Relaxed point defects in InGa3O6 (Cm)

Each is one defect in a periodic cell, named by the atoms that it adds and removes. Nearby atoms may have rearranged, and its site needn't be the most stable one. Unless it was free, the lattice is the bulk crystal's, which may come from another functional.

Ga in place of one O atom (Ga28In9O53, charge +3), loosely relaxed in r2SCAN:
90
Lattice="0 9.5228 0 7.513 4.7614 -6.91 -9.7071 0 -5.7591" pbc="T T T"
Ga -0.126 9.546 -11.101
O -3.67 4.751 -10.87
O -3.625 7.89 -10.934
O -3.63 11.146 -10.928
O 0.094 7.789 -10.459
O 0.095 11.287 -10.448
Ga -0.696 4.735 -10.17
Ga 2.08 4.769 -9.924
Ga 1.997 7.926 -9.784
Ga 1.995 11.159 -9.802
Ga -3.66 3.124 -9.554
Ga -3.646 6.378 -9.567
Ga -3.541 9.515 -9.503
O -1.604 9.521 -9.34
O -1.784 3.409 -9.05
O -1.773 6.09 -9.058
O 1.636 6.285 -8.801
Ga -0.921 7.793 -8.792
O 1.537 9.539 -8.794
Ga -0.906 11.243 -8.787
O 1.628 12.789 -8.795
Ga -6.758 3.114 -8.402
Ga -6.741 6.392 -8.411
O -3.787 7.924 -8.412
Ga -6.582 9.508 -8.404
O -3.823 11.099 -8.401
O -4.026 4.756 -8.252
Ga -2.194 4.753 -7.551
O 5.568 6.359 -7.56
O 5.574 12.689 -7.558
O 5.561 9.526 -7.536
In 7.01 4.763 -7.202
O -0.22 7.833 -7.12
In 7.044 7.934 -7.133
In 7.05 11.119 -7.128
O -0.22 11.205 -7.11
O -6.074 2.967 -6.66
In 1.336 3.16 -6.696
In 1.34 6.364 -6.702
O -6.056 6.537 -6.674
O -5.885 9.46 -6.713
In 1.253 9.523 -6.719
O -0.656 4.747 -6.519
In -4.202 7.926 -6.354
O 2.715 7.963 -6.392
O 2.713 11.086 -6.387
O 2.68 4.762 -6.35
In -4.232 11.095 -6.34
In -4.748 4.754 -6.157
O -2.985 3.35 -6.131
O -2.972 6.151 -6.134
O -2.902 9.521 -6.054
O -8.782 1.538 -5.501
O -8.816 4.764 -5.548
O -8.761 7.995 -5.513
Ga 4.198 7.949 -5.407
Ga 4.19 11.079 -5.396
Ga 4.133 4.752 -5.311
Ga -6.979 7.715 -5.315
Ga -7.029 1.904 -5.234
Ga -1.396 3.277 -5.105
Ga -1.393 6.232 -5.101
Ga -1.536 9.518 -4.896
O 0.325 9.515 -4.805
O 0.458 3.115 -4.717
O 0.459 6.39 -4.722
O -5.364 1.538 -4.452
O -5.334 7.962 -4.446
O -5.628 4.764 -4.328
O 4.196 9.512 -4.264
O 4.094 3.144 -4.233
O 4.103 6.366 -4.241
O -1.673 1.676 -3.976
O -1.674 7.838 -3.977
O -1.595 4.755 -3.851
Ga 0.328 1.587 -3.364
Ga 0.325 7.923 -3.362
Ga 0.35 4.76 -3.238
O 2.253 4.755 -2.984
O 2.2 7.987 -3.043
O 2.204 11.032 -3.032
O -3.547 9.525 -2.713
O -3.644 3.186 -2.632
O -3.645 6.346 -2.627
O -0.125 9.52 -2.352
Ga -2.712 1.613 -2.31
Ga -2.747 4.767 -2.269
Ga -2.709 7.918 -2.307
O 0.116 3.149 -2.233
O 0.101 6.368 -2.234

Ga in place of one O atom (Ga28In9O53, charge +5), loosely relaxed in r2SCAN:
90
Lattice="0 9.5228 0 7.513 4.7614 -6.91 -9.7071 0 -5.7591" pbc="T T T"
O -1.257 6.075 -12.055
O -1.233 12.983 -12.077
Ga -0.095 9.554 -11.132
O -3.59 4.754 -10.89
O -3.651 7.881 -10.915
O -3.65 11.152 -10.907
Ga -1.624 4.749 -10.629
O 0.112 7.789 -10.489
O 0.117 11.303 -10.493
Ga 2.188 4.773 -9.846
Ga 1.995 7.933 -9.772
Ga 1.997 11.179 -9.802
Ga -3.722 6.451 -9.466
Ga -3.526 9.519 -9.486
Ga -3.73 3.049 -9.449
O -1.589 9.526 -9.345
O -1.816 3.427 -9.142
O -1.802 6.077 -9.147
O 1.611 6.278 -8.811
Ga -0.88 7.777 -8.827
O 1.51 9.552 -8.809
Ga -0.856 11.272 -8.832
O 1.596 12.814 -8.805
O -3.855 7.967 -8.36
Ga -6.57 9.498 -8.369
Ga -6.812 3.107 -8.336
O -4.021 4.753 -8.257
Ga -6.801 6.388 -8.346
O -3.906 11.055 -8.346
Ga -2.166 4.756 -7.614
O 5.611 6.393 -7.642
O 5.589 9.52 -7.598
O 5.615 12.648 -7.637
O -0.233 7.789 -7.132
In 6.997 7.95 -7.115
In 7.003 11.093 -7.115
O -0.23 11.257 -7.128
In 1.381 3.158 -6.699
In 1.384 6.374 -6.704
In 1.262 9.529 -6.745
O -6.109 2.937 -6.6
O -6.092 6.542 -6.619
O -6.013 9.423 -6.618
O -0.705 4.746 -6.499
O 2.736 4.765 -6.384
O 2.736 7.973 -6.423
O 2.735 11.082 -6.412
In -4.2 7.93 -6.294
In -4.225 11.096 -6.276
O -2.989 3.335 -6.131
In -4.7 4.755 -6.134
O -2.975 6.168 -6.136
O -2.912 9.523 -6.025
O -8.845 4.76 -5.528
Ga -6.948 7.736 -5.305
Ga 4.148 7.957 -5.34
Ga 4.146 11.077 -5.332
Ga -7.008 1.897 -5.199
Ga -1.356 3.297 -5.156
Ga 4.11 4.753 -5.237
Ga -1.355 6.212 -5.152
Ga -1.496 9.523 -4.937
O 0.356 9.521 -4.85
O 0.492 3.134 -4.721
O 0.491 6.375 -4.729
O -5.38 1.46 -4.407
O -5.338 8.012 -4.393
O -5.621 4.76 -4.328
O 4.094 3.162 -4.201
O 4.101 6.347 -4.207
O 4.206 9.512 -4.237
O -1.612 1.684 -3.999
O -1.612 7.832 -4.005
O -1.535 4.754 -3.827
Ga 0.389 1.603 -3.427
Ga 0.386 7.905 -3.43
Ga 0.371 4.753 -3.198
O 2.257 7.988 -3.12
O 2.261 11.02 -3.092
O 2.278 4.748 -3.016
O -3.65 3.189 -2.678
O -3.65 6.336 -2.665
O -3.47 9.522 -2.697
Ga -2.678 1.647 -2.393
Ga -2.673 7.876 -2.391
O 0.023 9.516 -2.412
Ga -2.752 4.762 -2.308
O 0.279 3.108 -2.164
O 0.268 6.401 -2.171
In -0.602 9.522 -0.493

Ga in place of one O atom (Ga28In9O53, charge -1), loosely relaxed in r2SCAN:
90
Lattice="0 9.5228 0 7.513 4.7614 -6.91 -9.7071 0 -5.7591" pbc="T T T"
O -3.412 4.759 -10.946
O -3.47 7.978 -10.948
O -3.473 11.062 -10.945
O 0.079 11.006 -10.755
O 0.074 8.052 -10.749
O 0.101 4.766 -10.505
Ga 1.941 8.055 -9.91
Ga 1.916 10.991 -9.896
Ga -3.521 3.182 -9.498
Ga -3.521 6.364 -9.485
Ga -3.491 9.531 -9.525
O -1.657 6.424 -9.154
O -1.663 12.638 -9.156
O -1.621 9.524 -9.06
Ga -0.912 4.77 -8.781
O 1.305 9.509 -8.77
O 1.04 6.829 -8.739
Ga -0.616 7.954 -8.729
Ga -0.66 11.104 -8.689
O 0.992 12.172 -8.703
Ga 4.303 12.772 -8.651
O 2.865 4.693 -8.612
Ga 4.303 6.316 -8.604
Ga -6.535 9.513 -8.584
O -3.979 7.959 -8.456
O -3.97 11.108 -8.46
Ga -6.512 3.214 -8.434
O -3.777 4.766 -8.39
Ga -6.525 6.304 -8.423
O 5.596 9.531 -7.553
O -0.157 4.77 -7.129
In 7.088 11.114 -7.146
O 4.852 12.652 -6.852
O 4.798 6.384 -6.804
O -0.379 8.133 -6.817
O -5.906 9.513 -6.835
O -0.416 10.873 -6.787
O -5.856 3.24 -6.711
In 1.336 3.244 -6.714
O -5.864 6.263 -6.701
In 1.315 6.318 -6.699
In 1.434 9.537 -6.617
In -4.434 7.935 -6.4
In -4.428 11.091 -6.408
In -4.277 4.749 -6.345
O 2.634 7.905 -6.264
O 2.647 11.169 -6.274
O 2.56 4.776 -5.977
O -3.038 3.112 -5.89
O -8.712 4.782 -5.927
O -3.046 6.387 -5.908
O -3.156 9.514 -5.879
O -8.744 1.592 -5.768
O -8.768 7.959 -5.757
Ga -1.319 9.492 -5.742
Ga 4.382 4.768 -5.633
Ga 4.314 7.793 -5.489
Ga 4.326 11.255 -5.511
Ga -7.165 4.772 -5.005
Ga -1.565 3.074 -4.887
Ga -1.563 6.415 -4.918
O 0.332 3.263 -4.784
O 0.339 6.228 -4.763
Ga -7.357 1.635 -4.648
Ga -7.369 7.9 -4.65
O 0.846 9.521 -4.451
O 4.181 9.526 -4.453
O -5.434 1.573 -4.365
O -5.318 4.758 -4.371
O -5.447 7.956 -4.36
O 4.24 3.223 -4.258
O -1.353 8.162 -4.253
O 4.24 6.303 -4.233
O -1.347 10.841 -4.204
O -1.751 4.756 -3.873
Ga 0.52 1.717 -3.596
Ga 0.485 7.804 -3.583
Ga 0.331 4.764 -3.271
Ga -5.473 9.529 -3.293
O 2.195 4.755 -2.917
O 2.253 7.879 -2.912
O 2.272 11.155 -2.909
Ga -1.733 9.557 -2.728
O -3.797 3.232 -2.395
O -3.803 6.329 -2.415
O -0.12 3.104 -2.341
Ga -2.778 4.78 -2.251
O -0.143 6.418 -2.331
In -0.402 9.544 -0.358
In -0.4 3.206 -0.238

Ga in place of one O atom (Ga28In9O53, charge -3), loosely relaxed in r2SCAN:
90
Lattice="0 9.5228 0 7.513 4.7614 -6.91 -9.7071 0 -5.7591" pbc="T T T"
O -1.533 9.582 -12.222
O -3.684 4.765 -10.838
O 0.26 7.957 -10.768
O -3.793 7.939 -10.686
O -3.81 11.154 -10.707
O 0.157 4.713 -10.602
O 0.208 11.106 -10.602
Ga 2.117 7.976 -10.057
Ga 2.006 4.804 -9.983
Ga 2.096 11.135 -9.987
Ga -3.779 3.23 -9.411
Ga -3.791 6.322 -9.438
Ga -3.674 9.551 -9.312
O -1.854 6.309 -9.176
Ga -0.596 7.691 -9.197
O -1.885 12.613 -9.108
Ga -0.887 4.686 -9.015
O -1.525 9.372 -8.986
Ga -0.762 11.097 -9.009
O 1.593 6.431 -8.935
O 1.858 9.536 -8.889
O 1.815 12.714 -8.883
O -4.157 4.806 -8.325
Ga -6.499 3.203 -8.215
Ga -6.552 6.403 -8.176
Ga -6.912 9.519 -8.218
O -4.896 7.328 -8.137
O -4.775 2.377 -7.94
O 5.471 12.803 -7.458
O 5.524 6.338 -7.433
O -0.055 7.915 -7.399
O 5.461 9.539 -7.412
O -0.136 4.747 -7.324
O -0.035 11.121 -7.316
Ga -1.915 8.712 -7.103
In 7.076 4.8 -7.03
In 6.956 7.973 -6.962
In 6.903 11.155 -6.993
In 1.303 3.19 -6.818
In 1.282 6.329 -6.79
In 1.369 9.544 -6.812
O 2.691 4.775 -6.548
O 2.678 7.934 -6.394
O -6.669 9.55 -6.389
O 2.719 11.135 -6.41
O -6.591 3.369 -6.322
In -4.297 4.429 -6.288
O -6.667 6.366 -6.275
In -3.998 10.687 -6.285
In -4.17 7.862 -6.231
O -2.832 3.008 -5.957
O -3.029 6.067 -5.827
Ga 4.167 4.765 -5.522
O -8.906 1.659 -5.443
O -8.98 7.927 -5.401
Ga -7.07 1.683 -5.232
Ga 3.993 7.946 -5.162
Ga 3.999 11.123 -5.164
Ga -7.193 4.845 -5.123
Ga -7.165 7.934 -5.079
Ga -1.379 9.665 -5.021
Ga -1.47 3.207 -4.831
Ga -1.6 6.363 -4.787
O 0.281 6.386 -4.786
O 0.388 3.208 -4.747
O 0.508 9.563 -4.706
O -5.274 1.593 -4.508
O -5.252 4.772 -4.462
O 3.936 3.285 -4.358
O 3.928 6.253 -4.415
O -5.306 7.919 -4.449
O 3.867 9.54 -4.132
O -1.646 8.039 -3.815
O -1.547 1.61 -3.743
O -1.607 4.756 -3.742
Ga 0.312 7.957 -3.285
Ga 0.386 1.664 -3.219
Ga 0.393 4.807 -3.14
O 2.157 7.872 -2.996
O 2.226 11.216 -2.93
O 2.263 4.807 -2.836
O -3.513 6.386 -2.679
O -3.54 3.168 -2.641
O -3.611 9.598 -2.649
Ga -2.711 1.601 -2.188
O -0.031 3.225 -2.153
Ga -2.784 4.779 -2.16
O -0.112 6.394 -2.196
Ga -2.792 8.008 -2.207
O 0.134 9.559 -2.183

Ga in place of one O atom (Ga28In9O53, charge +4, atomic moments summing to 0.7 μB), loosely relaxed in r2SCAN:
90
Lattice="0 9.5228 0 7.513 4.7614 -6.91 -9.7071 0 -5.7591" pbc="T T T"
Ga -0.095 9.561 -11.131
O -3.57 4.747 -10.869
O -3.638 7.887 -10.92
O -3.643 11.142 -10.905
Ga -1.283 4.737 -10.584
O 0.108 7.796 -10.487
O 0.106 11.299 -10.48
Ga 2.124 4.769 -9.874
Ga 1.998 7.933 -9.777
Ga 1.991 11.179 -9.822
Ga -3.695 3.079 -9.492
Ga -3.681 6.421 -9.513
Ga -3.537 9.517 -9.477
O -1.602 9.523 -9.324
O -1.811 3.402 -9.105
O -1.796 6.097 -9.115
O 1.62 6.287 -8.809
Ga -0.878 7.78 -8.82
O 1.518 9.551 -8.809
Ga -0.852 11.262 -8.82
O 1.607 12.801 -8.801
Ga -6.765 3.112 -8.368
Ga -6.736 6.386 -8.393
O -3.881 7.949 -8.383
Ga -6.572 9.496 -8.379
O -3.941 11.068 -8.365
O -4.016 4.754 -8.253
Ga -2.159 4.755 -7.61
O 5.572 6.38 -7.599
O 5.584 9.521 -7.568
O 5.576 12.665 -7.593
O -0.218 7.808 -7.128
In 7.017 7.936 -7.112
In 7.021 11.11 -7.105
O -0.22 11.235 -7.116
In 1.371 3.158 -6.697
In 1.374 6.369 -6.702
In 1.259 9.527 -6.738
O -6.09 2.94 -6.618
O -6.066 6.542 -6.648
O -6.02 9.403 -6.623
O -0.686 4.747 -6.501
O 2.726 4.764 -6.372
O 2.73 7.971 -6.411
O 2.727 11.081 -6.397
In -4.184 7.918 -6.311
In -4.218 11.102 -6.29
O -2.984 3.339 -6.128
In -4.714 4.756 -6.149
O -2.966 6.16 -6.134
O -2.901 9.523 -6.046
O -8.835 4.761 -5.537
Ga -6.938 7.803 -5.36
Ga 4.174 7.956 -5.372
Ga 4.169 4.748 -5.309
O -8.773 8.153 -5.273
Ga 4.163 11.078 -5.348
O -8.799 1.383 -5.245
Ga -7.012 1.887 -5.205
Ga -1.366 3.294 -5.136
Ga -1.367 6.218 -5.128
Ga -1.512 9.524 -4.916
O 0.345 9.519 -4.828
O 0.484 3.127 -4.715
O 0.481 6.381 -4.722
O -5.363 1.488 -4.425
O -5.326 7.985 -4.412
O -5.616 4.763 -4.333
O 4.19 9.509 -4.25
O 4.1 3.167 -4.226
O 4.114 6.343 -4.246
O -1.64 1.684 -3.984
O -1.643 7.836 -3.989
O -1.554 4.754 -3.831
Ga 0.369 1.595 -3.403
Ga 0.36 7.908 -3.401
Ga 0.362 4.754 -3.195
O 2.231 7.978 -3.072
O 2.265 4.753 -2.97
O 2.242 11.025 -3.049
O -3.647 3.194 -2.658
O -3.652 6.338 -2.65
O -3.512 9.523 -2.706
Ga -2.704 1.633 -2.357
Ga -2.701 7.892 -2.352
O -0.045 9.516 -2.389
Ga -2.748 4.768 -2.286
O 0.207 3.113 -2.184
O 0.17 6.393 -2.191
In -0.596 9.524 -0.423

In in place of one O atom (Ga27In10O53, charge +3), loosely relaxed in r2SCAN:
90
Lattice="0 9.5228 0 7.513 4.7614 -6.91 -9.7071 0 -5.7591" pbc="T T T"
Ga -0.093 9.546 -11.088
O -3.62 4.743 -10.866
O -3.556 7.89 -10.9
O -3.589 11.15 -10.889
In -0.712 4.66 -10.352
O 0.083 7.811 -10.398
O 0.046 11.228 -10.306
Ga 2.097 4.773 -9.928
Ga 1.982 7.924 -9.791
Ga 1.961 11.165 -9.822
Ga -3.696 3.102 -9.511
Ga -3.675 6.405 -9.541
Ga -3.585 9.506 -9.464
O -1.701 9.488 -9.182
O -1.85 6.144 -8.968
O -1.867 3.325 -8.937
O 1.663 6.281 -8.806
Ga -0.885 7.789 -8.761
O 1.584 9.534 -8.773
O 1.655 12.797 -8.806
Ga -0.918 11.181 -8.703
Ga -6.708 3.126 -8.461
Ga -6.652 6.402 -8.51
Ga -6.564 9.519 -8.504
O -4.037 7.951 -8.382
O -4.048 11.062 -8.374
O -4.076 4.754 -8.252
Ga -2.201 4.755 -7.551
O 5.533 6.386 -7.518
O 5.539 12.662 -7.522
O 5.479 9.489 -7.422
In 6.965 4.76 -7.215
O -0.198 7.818 -7.075
In 7.105 7.928 -7.1
In 7.081 11.118 -7.081
O -0.215 11.2 -7.029
O -6.019 6.571 -6.758
O -6.055 2.959 -6.71
In 1.356 3.154 -6.698
In 1.372 6.365 -6.696
In 1.28 9.518 -6.707
O -6.209 9.523 -6.647
O -0.675 4.748 -6.482
O 2.696 4.755 -6.376
O 2.733 7.957 -6.417
O 2.725 11.089 -6.405
In -4.126 1.632 -6.296
In -4.091 7.879 -6.301
In -4.795 4.766 -6.179
O -2.975 3.384 -6.107
O -2.957 6.124 -6.112
O -2.865 9.527 -6.073
Ga -6.896 7.946 -5.655
Ga 4.312 7.98 -5.595
O -8.763 1.497 -5.474
Ga -6.944 1.697 -5.474
O -8.807 4.772 -5.523
O -8.735 8.023 -5.472
Ga 4.25 11.082 -5.487
Ga 4.182 4.754 -5.375
Ga -1.365 3.31 -5.102
Ga -1.364 6.21 -5.092
Ga -1.502 9.524 -4.887
O 0.354 9.51 -4.779
O 0.486 3.135 -4.693
O 0.486 6.381 -4.69
O -5.332 1.551 -4.496
O -5.352 7.952 -4.516
O 4.194 9.504 -4.358
O 4.101 3.148 -4.3
O -5.63 4.781 -4.335
O 4.127 6.379 -4.348
O -1.665 1.689 -3.982
O -1.67 7.838 -3.986
O -1.586 4.759 -3.812
Ga 0.332 1.605 -3.362
Ga 0.325 7.916 -3.35
Ga 0.362 4.772 -3.215
O 2.267 4.772 -2.978
O 2.193 7.983 -3.003
O 2.203 11.051 -3.034
O -3.523 9.524 -2.719
O -3.642 3.188 -2.633
O -3.655 6.344 -2.626
Ga -2.709 1.624 -2.306
Ga -2.71 7.902 -2.305
O -0.159 9.529 -2.348
O 0.095 3.157 -2.208
Ga -2.762 4.769 -2.223
O 0.035 6.372 -2.202

In in place of one O atom (Ga27In10O53, charge +5), loosely relaxed in r2SCAN:
90
Lattice="0 9.5228 0 7.513 4.7614 -6.91 -9.7071 0 -5.7591" pbc="T T T"
Ga -0.091 9.563 -11.101
O -3.563 4.748 -10.911
O -3.547 7.877 -10.895
O -3.573 11.16 -10.881
In -1.333 4.668 -10.537
O 0.086 7.803 -10.451
O 0.03 11.237 -10.311
Ga 2.188 4.775 -9.879
Ga 1.957 7.931 -9.773
Ga 1.927 11.175 -9.813
Ga -3.709 6.447 -9.483
Ga -3.573 9.495 -9.462
Ga -3.742 3.039 -9.439
O -1.693 9.475 -9.172
O -1.871 3.32 -8.959
O -1.828 6.127 -9.012
O 1.573 6.253 -8.839
Ga -0.847 7.789 -8.778
O 1.539 9.532 -8.768
O 1.584 12.835 -8.832
Ga -0.894 11.165 -8.694
Ga -6.723 3.13 -8.459
Ga -6.649 6.405 -8.506
Ga -6.525 9.532 -8.52
O -4.048 7.962 -8.352
O -4.046 4.757 -8.263
O -4.081 11.026 -8.346
O 5.558 6.433 -7.562
O 5.552 12.623 -7.555
Ga -2.211 4.748 -7.521
O 5.465 9.498 -7.424
O -0.205 7.795 -7.075
In 7.092 7.936 -7.088
In 7.07 11.106 -7.078
O -0.233 11.224 -7.004
O -6.05 2.976 -6.693
In 1.368 3.158 -6.696
In 1.38 6.361 -6.698
O -6 6.579 -6.742
In 1.298 9.516 -6.7
O -6.23 9.568 -6.651
O -0.692 4.741 -6.465
O 2.75 7.946 -6.455
O 2.727 4.757 -6.418
O 2.741 11.097 -6.442
In -4.138 1.607 -6.262
In -4.071 7.88 -6.26
In -4.776 4.766 -6.152
O -2.986 3.37 -6.097
O -2.954 6.12 -6.099
O -2.863 9.526 -6.044
Ga -6.869 7.963 -5.712
Ga 4.313 7.986 -5.606
Ga -6.928 1.773 -5.47
O -8.805 4.769 -5.534
Ga 4.266 11.073 -5.527
O -8.713 1.35 -5.28
Ga 4.168 4.751 -5.348
O -8.681 8.122 -5.337
Ga -1.353 3.301 -5.103
Ga -1.346 6.193 -5.081
Ga -1.469 9.523 -4.905
O 0.383 9.501 -4.787
O 0.5 3.151 -4.683
O 0.504 6.369 -4.687
O -5.377 1.476 -4.47
O -5.415 8.042 -4.493
O 4.213 9.503 -4.384
O 4.12 3.158 -4.303
O -5.641 4.801 -4.323
O 4.143 6.369 -4.346
O -1.633 1.686 -3.979
O -1.65 7.831 -3.989
O -1.564 4.749 -3.771
Ga 0.375 1.61 -3.389
Ga 0.369 7.903 -3.376
Ga 0.38 4.762 -3.188
O 2.24 11.052 -3.073
O 2.29 4.779 -2.99
O 2.226 7.992 -2.98
O -3.674 3.19 -2.652
O -3.471 9.526 -2.69
O -3.69 6.344 -2.65
O -0.088 9.526 -2.378
Ga -2.692 1.656 -2.35
Ga -2.695 7.869 -2.346
O 0.201 3.127 -2.16
Ga -2.794 4.771 -2.227
O 0.106 6.388 -2.173
In -0.646 9.525 -0.431

In in place of one O atom (Ga27In10O53, charge +4, atomic moments summing to 0.7 μB), loosely relaxed in r2SCAN:
90
Lattice="0 9.5228 0 7.513 4.7614 -6.91 -9.7071 0 -5.7591" pbc="T T T"
Ga -0.106 9.565 -11.072
O -3.575 4.739 -10.874
O -3.545 7.88 -10.901
O -3.561 11.151 -10.895
In -0.974 4.653 -10.455
O 0.089 7.804 -10.441
O 0.029 11.241 -10.293
Ga 2.134 4.772 -9.914
Ga 1.968 7.932 -9.78
Ga 1.936 11.173 -9.81
Ga -3.711 3.073 -9.498
Ga -3.682 6.409 -9.525
Ga -3.573 9.493 -9.481
O -1.685 9.475 -9.2
O -1.833 6.123 -8.992
O -1.87 3.324 -8.944
O 1.602 6.264 -8.832
Ga -0.865 7.778 -8.775
O 1.553 9.533 -8.771
O 1.604 12.824 -8.818
Ga -0.917 11.174 -8.685
Ga -6.703 3.122 -8.478
Ga -6.649 6.4 -8.522
Ga -6.532 9.528 -8.536
O -4.014 7.948 -8.381
O -4.043 11.044 -8.376
O -4.064 4.755 -8.253
Ga -2.205 4.748 -7.54
O 5.531 6.415 -7.521
O 5.54 12.638 -7.525
O 5.441 9.509 -7.388
In 6.911 4.766 -7.255
O -0.197 7.811 -7.082
In 7.104 7.929 -7.08
In 7.1 11.123 -7.075
O -0.223 11.205 -7.009
O -6.009 6.576 -6.766
O -6.055 2.972 -6.709
In 1.355 3.159 -6.69
In 1.369 6.358 -6.698
O -6.185 9.533 -6.68
In 1.283 9.515 -6.698
O -0.688 4.738 -6.463
O 2.706 4.756 -6.393
O 2.732 7.948 -6.433
O 2.726 11.096 -6.426
In -4.14 1.614 -6.296
In -4.078 7.886 -6.294
In -4.79 4.771 -6.166
O -2.989 3.371 -6.099
O -2.957 6.127 -6.102
O -2.862 9.53 -6.056
Ga -6.871 7.973 -5.725
Ga 4.319 7.977 -5.625
Ga 4.289 11.065 -5.57
O -8.803 4.769 -5.526
O -8.744 1.419 -5.352
Ga -6.943 1.787 -5.447
Ga 4.176 4.748 -5.363
O -8.701 8.092 -5.397
Ga -1.372 3.308 -5.093
Ga -1.364 6.197 -5.076
Ga -1.493 9.523 -4.883
O 0.362 9.503 -4.773
O 0.482 3.142 -4.675
O 0.486 6.371 -4.682
O -5.353 1.511 -4.488
O -5.39 8.005 -4.51
O 4.141 6.373 -4.357
O 4.212 9.505 -4.393
O 4.118 3.143 -4.319
O -5.641 4.797 -4.328
O -1.651 1.687 -3.97
O -1.658 7.833 -3.978
O -1.585 4.754 -3.775
Ga 0.348 1.606 -3.363
Ga 0.349 7.914 -3.359
Ga 0.369 4.763 -3.203
O 2.28 4.769 -2.994
O 2.21 7.989 -2.997
O 2.213 11.049 -3.042
O -3.504 9.524 -2.694
O -3.662 3.186 -2.628
O -3.68 6.35 -2.624
Ga -2.7 1.637 -2.32
Ga -2.698 7.888 -2.32
O -0.134 9.527 -2.346
O 0.136 3.142 -2.17
Ga -2.793 4.772 -2.206
O 0.081 6.381 -2.18
